Relaxed surfaces of WO2 (Pnma)

Miller indices refer to the conventional cell with roughly a = 9.5 Å, b = 2.9 Å, c = 4.7 Å. A slab's termination, or an adsorbate's site, needn't be the most stable one. Unless it was free, the lattice is the bulk crystal's, which may come from another functional.

A (101) slab (24 O and 12 W atoms), relaxed in r2SCAN:
36
Lattice="2.9247 0 0 0 10.5512 0 0 0 26.6849" pbc="T T F"
O 0.731 8.85 7.452
O 0.731 2.121 7.635
O 2.193 6.354 8.091
W 2.193 8.419 8.625
W 2.193 2.998 8.674
O 0.731 4.342 9.066
O 2.193 10.436 9.154
W 0.731 6.392 9.487
W 0.731 1.158 9.694
O 0.731 8.377 10.038
O 2.193 2.315 10.545
O 2.193 6.001 10.839
O 0.731 0.392 11.601
O 0.731 4.069 11.955
O 2.193 8.559 12.346
W 2.193 5.18 12.756
W 2.193 0.005 12.969
O 0.731 6.503 13.241
O 2.193 2.042 13.444
W 0.731 8.54 13.716
W 0.731 3.365 13.929
O 0.731 10.537 14.339
O 2.193 4.476 14.73
O 2.193 8.153 15.083
O 0.731 2.544 15.846
O 0.731 6.231 16.14
O 2.193 0.168 16.647
W 2.193 7.387 16.991
W 2.193 2.153 17.198
O 0.731 8.66 17.53
O 2.193 4.203 17.619
W 0.731 5.547 18.011
W 0.731 0.126 18.06
O 0.731 2.191 18.594
O 2.193 6.424 19.05
O 2.193 10.247 19.233

A (001) slab (24 O and 12 W atoms), relaxed in r2SCAN:
36
Lattice="2.9247 0 0 0 9.4227 0 0 0 29.2716" pbc="T T F"
O 0.731 0.622 7.391
O 2.193 7.362 7.884
W 2.193 0.979 8.722
W 0.731 8.245 8.756
O 0.731 2.04 9.635
O 2.193 4.27 9.715
O 2.193 8.944 10.048
O 0.731 6.739 10.16
W 0.731 3.655 10.965
W 2.193 5.785 11.186
O 2.193 2.691 11.996
O 0.731 0.456 12.117
O 0.731 5.163 12.408
O 2.193 7.393 12.533
W 2.193 1.083 13.335
W 0.731 8.357 13.559
O 0.731 2.042 14.367
O 2.193 4.275 14.495
O 2.193 8.987 14.776
O 0.731 6.754 14.905
W 0.731 3.645 15.713
W 2.193 5.794 15.936
O 2.193 2.681 16.739
O 0.731 0.451 16.863
O 0.731 5.168 17.155
O 2.193 7.403 17.275
W 2.193 1.074 18.086
W 0.731 8.366 18.307
O 0.731 2.027 19.112
O 2.193 4.233 19.224
O 0.731 6.751 19.637
O 2.193 8.981 19.556
W 0.731 3.534 20.515
W 2.193 5.691 20.549
O 2.193 2.651 21.388
O 0.731 5.334 21.881

A (102) slab (40 O and 20 W atoms), relaxed in r2SCAN with the first 24 atoms held:
60
Lattice="2.9247 0 0 0 19.4343 0 0 0 27.8824" pbc="T T F"
O 0.731 12.723 11.974
W 2.193 8.536 12.069
W 0.731 6.4 12.375
O 2.193 2.214 12.471
O 2.193 10.421 12.983
W 2.193 13.629 13.002
O 0.731 0.08 13.14
O 2.193 17.009 13.342
O 0.731 8.225 13.405
O 2.193 5.719 13.607
W 0.731 11.604 13.745
O 0.731 14.813 13.764
O 0.731 3.585 14.276
W 2.193 18.833 14.371
W 0.731 16.698 14.677
O 2.193 12.511 14.773
O 2.193 1.283 15.285
W 2.193 4.492 15.304
O 0.731 10.377 15.442
O 2.193 7.872 15.644
O 0.731 18.522 15.707
O 2.193 16.016 15.909
W 0.731 2.467 16.047
O 0.731 5.676 16.066
O 0.731 11.712 7.335
O 2.193 9.23 8.481
W 2.193 12.384 8.539
O 0.731 18.374 8.623
O 2.193 15.805 8.694
W 0.731 10.305 9.104
O 0.731 13.629 9.169
O 0.731 2.621 9.601
W 2.193 17.694 9.672
W 0.731 15.527 10.063
O 2.193 11.301 10.183
O 2.193 0.118 10.626
W 2.193 3.269 10.797
O 0.731 9.203 10.842
O 2.193 6.702 11.016
O 0.731 17.343 11.042
O 2.193 14.841 11.294
W 0.731 1.252 11.413
O 0.731 4.51 11.467
O 0.731 13.901 16.524
W 2.193 9.678 16.653
W 0.731 7.506 17.017
O 2.193 3.375 17.102
O 2.193 11.587 17.536
W 2.193 14.841 17.611
O 0.731 1.234 17.728
O 0.731 9.394 18.016
O 2.193 18.13 17.974
O 2.193 6.827 18.067
W 0.731 12.824 18.198
O 0.731 15.966 18.442
W 2.193 0.446 18.886
O 2.193 13.465 19.402
W 0.731 17.788 19.404
O 0.731 0.448 20.263
O 2.193 17.161 20.473
